Relaxed structures from a DFT study of an adlayer of CH3 on Sc/Si-terminated ScSi(010) (axes c < a < b)

They can include metastable forms and reference structures, such as a clean host or a free molecule. Learned potentials proposed many of the starting structures, and made any amorphous part.

A slab (CH3Sc32Si32), relaxed in rev-vdW-DF2 with the first 32 atoms held:
68
Lattice="10.8048 0 0 -0.896 10.7675 0 0 0 25" pbc="T T F"
Sc 0.619 0.673 6
Sc 6.022 0.673 6
Sc 3.096 3.365 6
Sc 8.499 3.365 6
Sc 0.171 6.057 6
Sc 5.574 6.057 6
Sc 2.648 8.749 6
Sc 8.051 8.749 6
Si 3.321 0.673 6.562
Si 8.723 0.673 6.562
Si 0.395 3.365 6.562
Si 5.798 3.365 6.562
Si 2.873 6.057 6.562
Si 8.275 6.057 6.562
Si -0.053 8.749 6.562
Si 5.35 8.749 6.562
Si 4.559 2.019 8.182
Si 9.961 2.019 8.182
Si 1.634 4.711 8.182
Si 7.036 4.711 8.182
Si 4.111 7.403 8.182
Si 9.514 7.403 8.182
Si 1.186 10.095 8.182
Si 6.588 10.095 8.182
Sc 1.858 2.019 8.744
Sc 7.26 2.019 8.744
Sc 4.335 4.711 8.744
Sc 9.738 4.711 8.744
Sc 1.41 7.403 8.744
Sc 6.812 7.403 8.744
Sc 3.887 10.095 8.744
Sc 9.289 10.095 8.744
Sc 4.559 2.019 10.945
Sc 9.962 2.019 10.939
Sc 1.612 4.731 10.924
Sc 4.111 7.403 10.939
Sc 9.513 7.403 10.936
Sc 6.61 10.075 10.924
Sc 7.017 4.69 10.959
Sc 1.205 10.116 10.959
Si 1.851 2.029 11.493
Si 7.269 2.01 11.492
Si 4.325 4.717 11.493
Si 9.713 4.709 11.505
Si 1.41 7.428 11.505
Si 6.812 7.378 11.504
Si 3.897 10.088 11.492
Si 9.314 10.097 11.504
Si 6.092 0.608 13.063
Si 3.025 3.431 13.063
Si 0.664 0.69 13.181
Si 8.452 3.349 13.181
Si 5.561 6.011 13.181
Si 0.152 6.075 13.159
Si 8.069 8.732 13.159
Si 2.66 8.798 13.181
Sc 8.752 0.655 13.57
Sc 0.366 3.383 13.57
Sc 8.259 6.04 13.594
Sc 2.852 6.085 13.57
Sc 5.37 8.722 13.57
Sc -0.037 8.766 13.594
Sc 3.466 0.838 13.719
Sc 5.646 3.205 13.72
C 4.497 2.081 15.56
H 3.467 1.87 15.932
H 4.642 3.12 15.939
H 5.187 1.431 16.126

A slab (CH3Sc32Si32), relaxed in rev-vdW-DF2 with the first 32 atoms held:
68
Lattice="10.8048 0 0 -0.896 10.7675 0 0 0 25" pbc="T T F"
Sc 0.619 0.673 6
Sc 6.022 0.673 6
Sc 3.096 3.365 6
Sc 8.499 3.365 6
Sc 0.171 6.057 6
Sc 5.574 6.057 6
Sc 2.648 8.749 6
Sc 8.051 8.749 6
Si 3.321 0.673 6.562
Si 8.723 0.673 6.562
Si 0.395 3.365 6.562
Si 5.798 3.365 6.562
Si 2.873 6.057 6.562
Si 8.275 6.057 6.562
Si -0.053 8.749 6.562
Si 5.35 8.749 6.562
Si 4.559 2.019 8.182
Si 9.961 2.019 8.182
Si 1.634 4.711 8.182
Si 7.036 4.711 8.182
Si 4.111 7.403 8.182
Si 9.514 7.403 8.182
Si 1.186 10.095 8.182
Si 6.588 10.095 8.182
Sc 1.858 2.019 8.744
Sc 7.26 2.019 8.744
Sc 4.335 4.711 8.744
Sc 9.738 4.711 8.744
Sc 1.41 7.403 8.744
Sc 6.812 7.403 8.744
Sc 3.887 10.095 8.744
Sc 9.289 10.095 8.744
Sc 4.559 2.019 10.939
Sc 9.961 2.019 10.936
Sc 7.057 4.691 10.924
Sc 4.111 7.403 10.945
Sc 9.514 7.403 10.939
Sc 1.164 10.115 10.924
Sc 1.653 4.732 10.959
Sc 6.569 10.074 10.959
Si 1.858 2.044 11.504
Si 7.26 1.995 11.504
Si 4.345 4.704 11.492
Si 9.762 4.713 11.504
Si 1.403 7.413 11.493
Si 6.82 7.393 11.492
Si 3.877 10.101 11.493
Si 9.265 10.093 11.504
Si 5.644 5.993 13.063
Si 2.577 8.815 13.063
Si 6.009 0.626 13.181
Si 0.6 0.691 13.159
Si 8.517 3.348 13.159
Si 3.108 3.414 13.181
Si 0.216 6.073 13.181
Si 8.003 8.733 13.181
Sc 3.3 0.701 13.57
Sc 8.707 0.657 13.594
Sc 5.818 3.338 13.57
Sc 0.41 3.382 13.594
Sc 8.303 6.039 13.57
Sc -0.083 8.767 13.57
Sc 3.018 6.222 13.72
Sc 5.197 8.589 13.718
C 4.039 7.455 15.561
H 3.003 7.268 15.93
H 4.209 8.489 15.943
H 4.714 6.788 16.128

A slab (CH3Sc32Si32), relaxed in rev-vdW-DF2 with the first 32 atoms held:
68
Lattice="10.8048 0 0 -0.896 10.7675 0 0 0 25" pbc="T T F"
Sc 0.619 0.673 6
Sc 6.022 0.673 6
Sc 3.096 3.365 6
Sc 8.499 3.365 6
Sc 0.171 6.057 6
Sc 5.574 6.057 6
Sc 2.648 8.749 6
Sc 8.051 8.749 6
Si 3.321 0.673 6.562
Si 8.723 0.673 6.562
Si 0.395 3.365 6.562
Si 5.798 3.365 6.562
Si 2.873 6.057 6.562
Si 8.275 6.057 6.562
Si -0.053 8.749 6.562
Si 5.35 8.749 6.562
Si 4.559 2.019 8.182
Si 9.961 2.019 8.182
Si 1.634 4.711 8.182
Si 7.036 4.711 8.182
Si 4.111 7.403 8.182
Si 9.514 7.403 8.182
Si 1.186 10.095 8.182
Si 6.588 10.095 8.182
Sc 1.858 2.019 8.744
Sc 7.26 2.019 8.744
Sc 4.335 4.711 8.744
Sc 9.738 4.711 8.744
Sc 1.41 7.403 8.744
Sc 6.812 7.403 8.744
Sc 3.887 10.095 8.744
Sc 9.289 10.095 8.744
Sc 4.582 1.998 10.924
Sc 1.634 4.711 10.945
Sc 7.036 4.711 10.939
Sc 9.492 7.422 10.924
Sc 1.186 10.095 10.939
Sc 6.589 10.094 10.936
Sc 9.982 2.039 10.959
Sc 4.093 7.381 10.959
Si 1.869 2.013 11.493
Si 7.286 2.021 11.504
Si 4.342 4.7 11.493
Si 9.73 4.72 11.492
Si 1.4 7.41 11.492
Si 6.788 7.401 11.504
Si 3.888 10.069 11.504
Si 9.29 10.119 11.504
Si 3.169 3.298 13.063
Si 0.102 6.121 13.063
Si 0.632 0.719 13.181
Si 6.041 0.655 13.159
Si 8.547 3.381 13.181
Si 5.529 6.04 13.181
Si 2.637 8.699 13.181
Si 8.033 8.765 13.159
Sc 3.342 0.644 13.57
Sc 8.739 0.689 13.594
Sc 5.828 3.346 13.57
Sc 8.247 6.075 13.57
Sc 5.335 8.731 13.594
Sc -0.073 8.775 13.57
Sc 0.548 3.524 13.72
Sc 2.727 5.891 13.72
C 1.697 4.644 15.561
H 1.57 3.599 15.93
H 2.72 4.873 15.941
H 0.991 5.276 16.13

A slab (CH3Sc32Si32), relaxed in rev-vdW-DF2 with the first 32 atoms held:
68
Lattice="10.8048 0 0 -0.896 10.7675 0 0 0 25" pbc="T T F"
Sc 0.619 0.673 6
Sc 6.022 0.673 6
Sc 3.096 3.365 6
Sc 8.499 3.365 6
Sc 0.171 6.057 6
Sc 5.574 6.057 6
Sc 2.648 8.749 6
Sc 8.051 8.749 6
Si 3.321 0.673 6.562
Si 8.723 0.673 6.562
Si 0.395 3.365 6.562
Si 5.798 3.365 6.562
Si 2.873 6.057 6.562
Si 8.275 6.057 6.562
Si -0.053 8.749 6.562
Si 5.35 8.749 6.562
Si 4.559 2.019 8.182
Si 9.961 2.019 8.182
Si 1.634 4.711 8.182
Si 7.036 4.711 8.182
Si 4.111 7.403 8.182
Si 9.514 7.403 8.182
Si 1.186 10.095 8.182
Si 6.588 10.095 8.182
Sc 1.858 2.019 8.744
Sc 7.26 2.019 8.744
Sc 4.335 4.711 8.744
Sc 9.738 4.711 8.744
Sc 1.41 7.403 8.744
Sc 6.812 7.403 8.744
Sc 3.887 10.095 8.744
Sc 9.289 10.095 8.744
Sc 4.559 2.019 10.939
Sc 9.961 2.019 10.945
Sc 7.015 4.73 10.924
Sc 4.111 7.402 10.936
Sc 9.514 7.403 10.939
Sc 1.208 10.074 10.924
Sc 1.615 4.689 10.959
Sc 6.608 10.115 10.959
Si 1.865 2.009 11.493
Si 7.252 2.028 11.492
Si 4.311 4.709 11.504
Si 9.728 4.718 11.492
Si 1.41 7.378 11.504
Si 6.813 7.427 11.504
Si 3.912 10.096 11.504
Si 9.3 10.088 11.493
Si 0.692 0.607 13.063
Si 8.429 3.429 13.062
Si 6.069 0.689 13.181
Si 3.051 3.348 13.181
Si 0.16 6.008 13.181
Si 5.556 6.073 13.159
Si 2.668 8.731 13.159
Si 8.064 8.795 13.181
Sc 3.35 0.654 13.57
Sc 5.769 3.383 13.57
Sc 2.858 6.039 13.594
Sc 8.255 6.084 13.57
Sc -0.032 8.72 13.57
Sc 5.366 8.765 13.594
Sc 8.875 0.832 13.719
Sc 0.249 3.2 13.719
C 10.023 1.955 15.56
H 9.903 0.91 15.932
H 0.241 2.191 15.938
H 9.315 2.586 16.128

A slab (CH3Sc32Si32), relaxed in rev-vdW-DF2 with the first 32 atoms held:
68
Lattice="10.8048 0 0 -0.896 10.7675 0 0 0 25" pbc="T T F"
Sc 0.619 0.673 6
Sc 6.022 0.673 6
Sc 3.096 3.365 6
Sc 8.499 3.365 6
Sc 0.171 6.057 6
Sc 5.574 6.057 6
Sc 2.648 8.749 6
Sc 8.051 8.749 6
Si 3.321 0.673 6.562
Si 8.723 0.673 6.562
Si 0.395 3.365 6.562
Si 5.798 3.365 6.562
Si 2.873 6.057 6.562
Si 8.275 6.057 6.562
Si -0.053 8.749 6.562
Si 5.35 8.749 6.562
Si 4.559 2.019 8.182
Si 9.961 2.019 8.182
Si 1.634 4.711 8.182
Si 7.036 4.711 8.182
Si 4.111 7.403 8.182
Si 9.514 7.403 8.182
Si 1.186 10.095 8.182
Si 6.588 10.095 8.182
Sc 1.858 2.019 8.744
Sc 7.26 2.019 8.744
Sc 4.335 4.711 8.744
Sc 9.738 4.711 8.744
Sc 1.41 7.403 8.744
Sc 6.812 7.403 8.744
Sc 3.887 10.095 8.744
Sc 9.289 10.095 8.744
Sc 4.56 2.02 10.936
Sc 9.963 2.02 10.939
Sc 1.656 4.692 10.923
Sc 4.112 7.404 10.939
Sc 9.515 7.404 10.945
Sc 6.567 10.117 10.924
Sc 7.056 4.734 10.959
Sc 1.167 10.075 10.959
Si 1.859 1.996 11.504
Si 7.262 2.045 11.505
Si 4.361 4.714 11.504
Si 9.749 4.705 11.492
Si 1.419 7.394 11.492
Si 6.807 7.414 11.493
Si 3.864 10.094 11.504
Si 9.28 10.102 11.492
Si 0.243 5.993 13.063
Si 7.98 8.816 13.063
Si 0.608 0.628 13.181
Si 6.004 0.692 13.159
Si 3.116 3.349 13.159
Si 8.512 3.415 13.181
Si 5.62 6.075 13.181
Si 2.602 8.734 13.181
Sc 3.306 0.658 13.594
Sc 8.703 0.703 13.57
Sc 0.417 3.339 13.57
Sc 5.814 3.384 13.594
Sc 2.902 6.04 13.57
Sc 5.321 8.768 13.57
Sc 8.423 6.224 13.72
Sc -0.203 8.591 13.719
C 9.456 7.47 15.56
H 8.432 7.241 15.94
H 9.583 8.515 15.931
H 10.16 6.835 16.127

A slab (C4H12Sc32Si32), relaxed in rev-vdW-DF2 with the first 32 atoms held:
80
Lattice="10.8048 0 0 -0.896 10.7675 0 0 0 25" pbc="T T F"
Sc 0.619 0.673 6
Sc 6.022 0.673 6
Sc 3.096 3.365 6
Sc 8.499 3.365 6
Sc 0.171 6.057 6
Sc 5.574 6.057 6
Sc 2.648 8.749 6
Sc 8.051 8.749 6
Si 3.321 0.673 6.562
Si 8.723 0.673 6.562
Si 0.395 3.365 6.562
Si 5.798 3.365 6.562
Si 2.873 6.057 6.562
Si 8.275 6.057 6.562
Si -0.053 8.749 6.562
Si 5.35 8.749 6.562
Si 4.559 2.019 8.182
Si 9.961 2.019 8.182
Si 1.634 4.711 8.182
Si 7.036 4.711 8.182
Si 4.111 7.403 8.182
Si 9.514 7.403 8.182
Si 1.186 10.095 8.182
Si 6.588 10.095 8.182
Sc 1.858 2.019 8.744
Sc 7.26 2.019 8.744
Sc 4.335 4.711 8.744
Sc 9.738 4.711 8.744
Sc 1.41 7.403 8.744
Sc 6.812 7.403 8.744
Sc 3.887 10.095 8.744
Sc 9.289 10.095 8.744
Sc 4.557 2.021 10.92
Sc 1.632 4.713 10.92
Sc 9.511 7.405 10.92
Sc 6.586 10.096 10.92
Sc 9.96 2.021 10.98
Sc 7.036 4.712 10.981
Sc 4.109 7.404 10.981
Sc 1.184 10.097 10.98
Si 1.831 1.992 11.499
Si 7.286 2.049 11.5
Si 4.362 4.741 11.5
Si 9.711 4.683 11.5
Si 1.435 7.434 11.5
Si 6.785 7.374 11.5
Si 3.859 10.067 11.5
Si 9.314 10.124 11.5
Si 6.018 0.676 12.958
Si 3.094 3.369 12.959
Si 0.168 6.061 12.959
Si 8.047 8.752 12.959
Si 0.614 0.678 13.234
Si 8.495 3.369 13.234
Si 5.569 6.061 13.237
Si 2.643 8.754 13.236
Sc 8.587 0.536 13.736
Sc 3.446 0.821 13.738
Sc 5.662 3.226 13.738
Sc 0.522 3.512 13.737
Sc 2.736 5.92 13.737
Sc 8.402 6.204 13.738
Sc -0.19 8.612 13.736
Sc 5.475 8.897 13.739
C 4.496 2.077 15.548
C 1.569 4.769 15.548
C 9.448 7.465 15.548
C 6.521 10.155 15.547
H 7.542 0.427 15.931
H 3.471 1.864 15.935
H 4.639 3.117 15.928
H 0.542 4.561 15.931
H 1.716 5.809 15.928
H 8.422 7.248 15.929
H 9.585 8.506 15.928
H 5.495 9.926 15.923
H 5.19 1.434 16.118
H 2.26 4.125 16.121
H 10.141 6.825 16.123
H 7.218 9.519 16.122

A slab (C4H12Sc32Si32), relaxed in rev-vdW-DF2 with the first 32 atoms held:
80
Lattice="10.8048 0 0 -0.896 10.7675 0 0 0 25" pbc="T T F"
Sc 0.619 0.673 6
Sc 6.022 0.673 6
Sc 3.096 3.365 6
Sc 8.499 3.365 6
Sc 0.171 6.057 6
Sc 5.574 6.057 6
Sc 2.648 8.749 6
Sc 8.051 8.749 6
Si 3.321 0.673 6.562
Si 8.723 0.673 6.562
Si 0.395 3.365 6.562
Si 5.798 3.365 6.562
Si 2.873 6.057 6.562
Si 8.275 6.057 6.562
Si -0.053 8.749 6.562
Si 5.35 8.749 6.562
Si 4.559 2.019 8.182
Si 9.961 2.019 8.182
Si 1.634 4.711 8.182
Si 7.036 4.711 8.182
Si 4.111 7.403 8.182
Si 9.514 7.403 8.182
Si 1.186 10.095 8.182
Si 6.588 10.095 8.182
Sc 1.858 2.019 8.744
Sc 7.26 2.019 8.744
Sc 4.335 4.711 8.744
Sc 9.738 4.711 8.744
Sc 1.41 7.403 8.744
Sc 6.812 7.403 8.744
Sc 3.887 10.095 8.744
Sc 9.289 10.095 8.744
Sc 9.96 2.02 10.921
Sc 7.035 4.712 10.92
Sc 4.11 7.404 10.919
Sc 1.185 10.095 10.92
Sc 4.558 2.02 10.981
Sc 1.633 4.711 10.981
Sc 9.513 7.404 10.981
Sc 6.588 10.095 10.981
Si 1.883 2.047 11.501
Si 7.233 1.99 11.499
Si 4.308 4.682 11.499
Si 9.764 4.74 11.499
Si 1.383 7.374 11.5
Si 6.839 7.432 11.499
Si 3.914 10.123 11.5
Si 9.263 10.067 11.501
Si 0.618 0.674 12.96
Si 8.497 3.367 12.959
Si 5.571 6.059 12.958
Si 2.647 8.75 12.958
Si 6.02 0.676 13.235
Si 3.095 3.368 13.236
Si 0.168 6.058 13.235
Si 8.048 8.75 13.236
Sc 3.186 0.533 13.737
Sc 8.855 0.815 13.738
Sc 0.265 3.221 13.737
Sc 5.924 3.512 13.737
Sc 8.139 5.918 13.737
Sc 3 6.202 13.737
Sc 5.215 8.609 13.737
Sc 0.076 8.894 13.737
C 10.014 1.963 15.548
C 6.969 4.777 15.547
C 4.048 7.459 15.548
C 1.133 10.146 15.549
H 2.159 0.418 15.933
H 9.889 0.923 15.931
H 0.227 2.199 15.939
H 5.946 4.549 15.928
H 7.096 5.82 15.923
H 3.02 7.243 15.927
H 4.187 8.498 15.929
H 0.113 9.916 15.938
H 9.306 2.596 16.113
H 7.668 4.146 16.125
H 4.738 6.816 16.122
H 1.837 9.51 16.113

A slab (C4H12Sc32Si32), relaxed in rev-vdW-DF2 with the first 32 atoms held:
80
Lattice="10.8048 0 0 -0.896 10.7675 0 0 0 25" pbc="T T F"
Sc 0.619 0.673 6
Sc 6.022 0.673 6
Sc 3.096 3.365 6
Sc 8.499 3.365 6
Sc 0.171 6.057 6
Sc 5.574 6.057 6
Sc 2.648 8.749 6
Sc 8.051 8.749 6
Si 3.321 0.673 6.562
Si 8.723 0.673 6.562
Si 0.395 3.365 6.562
Si 5.798 3.365 6.562
Si 2.873 6.057 6.562
Si 8.275 6.057 6.562
Si -0.053 8.749 6.562
Si 5.35 8.749 6.562
Si 4.559 2.019 8.182
Si 9.961 2.019 8.182
Si 1.634 4.711 8.182
Si 7.036 4.711 8.182
Si 4.111 7.403 8.182
Si 9.514 7.403 8.182
Si 1.186 10.095 8.182
Si 6.588 10.095 8.182
Sc 1.858 2.019 8.744
Sc 7.26 2.019 8.744
Sc 4.335 4.711 8.744
Sc 9.738 4.711 8.744
Sc 1.41 7.403 8.744
Sc 6.812 7.403 8.744
Sc 3.887 10.095 8.744
Sc 9.289 10.095 8.744
Sc 4.557 2.021 10.92
Sc 1.632 4.713 10.92
Sc 9.511 7.405 10.92
Sc 6.586 10.097 10.92
Sc 9.96 2.02 10.981
Sc 7.035 4.712 10.981
Sc 4.11 7.404 10.981
Sc 1.184 10.096 10.981
Si 1.831 1.991 11.5
Si 7.286 2.048 11.5
Si 4.36 4.74 11.5
Si 9.71 4.683 11.5
Si 1.436 7.432 11.5
Si 6.785 7.375 11.5
Si 3.86 10.067 11.5
Si 9.315 10.124 11.5
Si 6.018 0.677 12.959
Si 3.093 3.368 12.959
Si 0.168 6.06 12.959
Si 8.047 8.752 12.959
Si 0.615 0.677 13.236
Si 8.494 3.369 13.236
Si 5.569 6.061 13.236
Si 2.644 8.753 13.236
Sc 8.586 0.535 13.736
Sc 3.447 0.82 13.736
Sc 5.661 3.227 13.738
Sc 0.521 3.512 13.738
Sc 2.736 5.918 13.736
Sc 8.401 6.204 13.736
Sc -0.189 8.611 13.738
Sc 5.475 8.896 13.738
C 4.504 2.09 15.548
C 1.557 4.757 15.548
C 9.463 7.477 15.548
C 6.511 10.141 15.548
H 7.587 0.402 15.941
H 3.491 1.831 15.939
H 4.599 3.139 15.916
H 0.517 4.583 15.915
H 1.739 5.785 15.942
H 8.455 7.205 15.944
H 9.546 8.528 15.914
H 5.472 9.964 15.915
H 5.226 1.483 16.123
H 2.217 4.082 16.122
H 10.194 6.878 16.121
H 7.173 9.467 16.122

A slab (C4H12Sc32Si32), relaxed in rev-vdW-DF2 with the first 32 atoms held:
80
Lattice="10.8048 0 0 -0.896 10.7675 0 0 0 25" pbc="T T F"
Sc 0.619 0.673 6
Sc 6.022 0.673 6
Sc 3.096 3.365 6
Sc 8.499 3.365 6
Sc 0.171 6.057 6
Sc 5.574 6.057 6
Sc 2.648 8.749 6
Sc 8.051 8.749 6
Si 3.321 0.673 6.562
Si 8.723 0.673 6.562
Si 0.395 3.365 6.562
Si 5.798 3.365 6.562
Si 2.873 6.057 6.562
Si 8.275 6.057 6.562
Si -0.053 8.749 6.562
Si 5.35 8.749 6.562
Si 4.559 2.019 8.182
Si 9.961 2.019 8.182
Si 1.634 4.711 8.182
Si 7.036 4.711 8.182
Si 4.111 7.403 8.182
Si 9.514 7.403 8.182
Si 1.186 10.095 8.182
Si 6.588 10.095 8.182
Sc 1.858 2.019 8.744
Sc 7.26 2.019 8.744
Sc 4.335 4.711 8.744
Sc 9.738 4.711 8.744
Sc 1.41 7.403 8.744
Sc 6.812 7.403 8.744
Sc 3.887 10.095 8.744
Sc 9.289 10.095 8.744
Sc 9.962 2.019 10.92
Sc 7.036 4.711 10.92
Sc 4.112 7.402 10.92
Sc 1.186 10.094 10.92
Sc 4.559 2.019 10.981
Sc 1.634 4.71 10.981
Sc 9.514 7.403 10.981
Sc 6.588 10.094 10.981
Si 1.884 2.047 11.501
Si 7.234 1.99 11.499
Si 4.308 4.682 11.499
Si 9.764 4.74 11.499
Si 1.384 7.373 11.499
Si 6.84 7.431 11.499
Si 3.914 10.123 11.499
Si 9.263 10.067 11.501
Si 0.619 0.673 12.96
Si 8.5 3.365 12.957
Si 5.574 6.057 12.959
Si 2.648 8.749 12.957
Si 6.022 0.673 13.235
Si 3.098 3.367 13.236
Si 0.172 6.057 13.236
Si 8.05 8.747 13.236
Sc 3.188 0.532 13.735
Sc 8.855 0.814 13.735
Sc 0.266 3.221 13.739
Sc 5.931 3.505 13.739
Sc 8.146 5.912 13.735
Sc 3.002 6.202 13.735
Sc 5.216 8.609 13.739
Sc 0.077 8.893 13.739
C 10.029 1.988 15.549
C 7.078 4.63 15.547
C 4.071 7.485 15.547
C 1.117 10.124 15.549
H 0.266 2.142 15.919
H 7.026 3.575 15.907
H 4.12 8.54 15.906
H 0.076 9.972 15.919
H 2.225 0.373 15.956
H 9.82 0.971 15.955
H 8.071 4.934 15.955
H 3.08 7.176 15.957
H 9.382 2.685 16.11
H 6.323 5.202 16.116
H 4.829 6.915 16.115
H 1.764 9.425 16.11

A slab (C6H18Sc32Si32), relaxed in rev-vdW-DF2 with the first 32 atoms held:
88
Lattice="10.8048 0 0 -0.896 10.7675 0 0 0 25" pbc="T T F"
Sc 0.619 0.673 6
Sc 6.022 0.673 6
Sc 3.096 3.365 6
Sc 8.499 3.365 6
Sc 0.171 6.057 6
Sc 5.574 6.057 6
Sc 2.648 8.749 6
Sc 8.051 8.749 6
Si 3.321 0.673 6.562
Si 8.723 0.673 6.562
Si 0.395 3.365 6.562
Si 5.798 3.365 6.562
Si 2.873 6.057 6.562
Si 8.275 6.057 6.562
Si -0.053 8.749 6.562
Si 5.35 8.749 6.562
Si 4.559 2.019 8.182
Si 9.961 2.019 8.182
Si 1.634 4.711 8.182
Si 7.036 4.711 8.182
Si 4.111 7.403 8.182
Si 9.514 7.403 8.182
Si 1.186 10.095 8.182
Si 6.588 10.095 8.182
Sc 1.858 2.019 8.744
Sc 7.26 2.019 8.744
Sc 4.335 4.711 8.744
Sc 9.738 4.711 8.744
Sc 1.41 7.403 8.744
Sc 6.812 7.403 8.744
Sc 3.887 10.095 8.744
Sc 9.289 10.095 8.744
Sc 9.934 2 10.944
Sc 7.061 4.733 10.945
Sc 4.135 7.425 10.939
Sc 1.16 10.074 10.938
Sc 4.538 2.038 10.978
Sc 1.656 4.693 10.976
Sc 9.536 7.393 10.973
Sc 6.566 10.106 10.975
Si 6.844 7.43 11.444
Si 9.257 10.068 11.447
Si 1.856 2.019 11.54
Si 7.221 2.018 11.508
Si 4.337 4.711 11.542
Si 9.776 4.713 11.506
Si 1.419 7.365 11.487
Si 3.878 10.132 11.489
Si 0.548 0.617 13.01
Si 8.498 3.367 13.016
Si 5.643 6.12 13.012
Si 2.645 8.75 12.998
Si 0.252 6.012 13.147
Si 8.049 8.748 13.061
Si 5.941 0.718 13.153
Si 3.096 3.366 13.238
Sc 3.135 0.515 13.76
Sc 0.275 3.198 13.791
Sc 5.917 3.534 13.791
Sc 3.054 6.218 13.767
Sc -0.036 8.741 13.846
Sc 5.321 8.761 13.841
Sc 8.683 0.663 13.891
Sc 8.317 6.07 13.892
C 10.146 2.258 15.618
C 6.822 4.501 15.619
C 4.072 7.505 15.586
C 1.066 10.085 15.59
C 9.339 7.155 15.684
C 6.847 10.278 15.685
H 9.89 3.303 15.917
H 5.761 4.662 15.929
H 3.086 7.105 15.933
H 2.404 0.278 15.955
H 0.374 2.04 15.976
H 7.131 3.487 15.965
H 10.131 7.867 16.003
H 4.016 8.537 15.995
H 6.223 9.408 15.986
H 0.039 10.162 16.007
H 9.672 6.202 16.149
H 7.831 10.031 16.139
H 9.494 1.628 16.246
H 7.397 5.202 16.247
H 4.837 6.965 16.174
H 8.436 7.503 16.225
H 1.598 9.302 16.161
H 7.31 0.36 16.251

A slab (C6H18Sc32Si32), relaxed in rev-vdW-DF2 with the first 32 atoms held:
88
Lattice="10.8048 0 0 -0.896 10.7675 0 0 0 25" pbc="T T F"
Sc 0.619 0.673 6
Sc 6.022 0.673 6
Sc 3.096 3.365 6
Sc 8.499 3.365 6
Sc 0.171 6.057 6
Sc 5.574 6.057 6
Sc 2.648 8.749 6
Sc 8.051 8.749 6
Si 3.321 0.673 6.562
Si 8.723 0.673 6.562
Si 0.395 3.365 6.562
Si 5.798 3.365 6.562
Si 2.873 6.057 6.562
Si 8.275 6.057 6.562
Si -0.053 8.749 6.562
Si 5.35 8.749 6.562
Si 4.559 2.019 8.182
Si 9.961 2.019 8.182
Si 1.634 4.711 8.182
Si 7.036 4.711 8.182
Si 4.111 7.403 8.182
Si 9.514 7.403 8.182
Si 1.186 10.095 8.182
Si 6.588 10.095 8.182
Sc 1.858 2.019 8.744
Sc 7.26 2.019 8.744
Sc 4.335 4.711 8.744
Sc 9.738 4.711 8.744
Sc 1.41 7.403 8.744
Sc 6.812 7.403 8.744
Sc 3.887 10.095 8.744
Sc 9.289 10.095 8.744
Sc 1.189 10.137 10.949
Sc 6.585 10.051 10.948
Sc 4.516 2.01 10.952
Sc 9.915 2.017 10.954
Sc 7.037 4.666 10.958
Sc 1.634 4.754 10.957
Sc 4.155 7.41 10.952
Sc 9.56 7.404 10.954
Si 3.887 10.094 11.388
Si 7.234 1.991 11.508
Si 1.813 2.058 11.505
Si 4.335 4.71 11.494
Si 1.437 7.429 11.507
Si 6.857 7.362 11.503
Si 9.289 10.094 11.484
Si 9.738 4.71 11.596
Si 5.948 0.592 13.007
Si 2.723 8.828 13.007
Si 0.538 0.727 13.073
Si 3.033 3.43 13.08
Si 5.638 5.99 13.08
Si 8.131 8.692 13.071
Si 8.433 3.291 13.179
Si 0.238 6.128 13.177
Sc 8.546 0.48 13.772
Sc 5.63 3.167 13.79
Sc 3.041 6.251 13.789
Sc 0.124 8.937 13.771
Sc 3.268 0.702 13.873
Sc 0.371 3.38 13.87
Sc 8.303 6.039 13.87
Sc 5.402 8.717 13.873
C 4.709 2.061 15.598
C 3.961 7.352 15.599
C 6.658 9.999 15.597
C 1.112 10.175 15.597
H 5.793 2.041 15.874
H 2.878 7.373 15.876
H 0.116 9.797 15.942
H 7.646 10.394 15.946
H 1.966 0.44 16.005
H 6.717 8.965 15.999
H 4.249 2.941 16.091
C 0.467 3.194 16.069
C 8.242 6.235 16.069
H 4.42 6.469 16.088
H 4.321 1.183 16.15
H 4.353 8.226 16.154
H 1.862 9.619 16.187
H 5.898 10.541 16.19
H 10.504 2.511 16.482
H 1.441 2.86 16.47
H 0.262 4.192 16.506
H 8.632 5.295 16.508
H 7.225 6.387 16.48
H 8.87 7.054 16.468
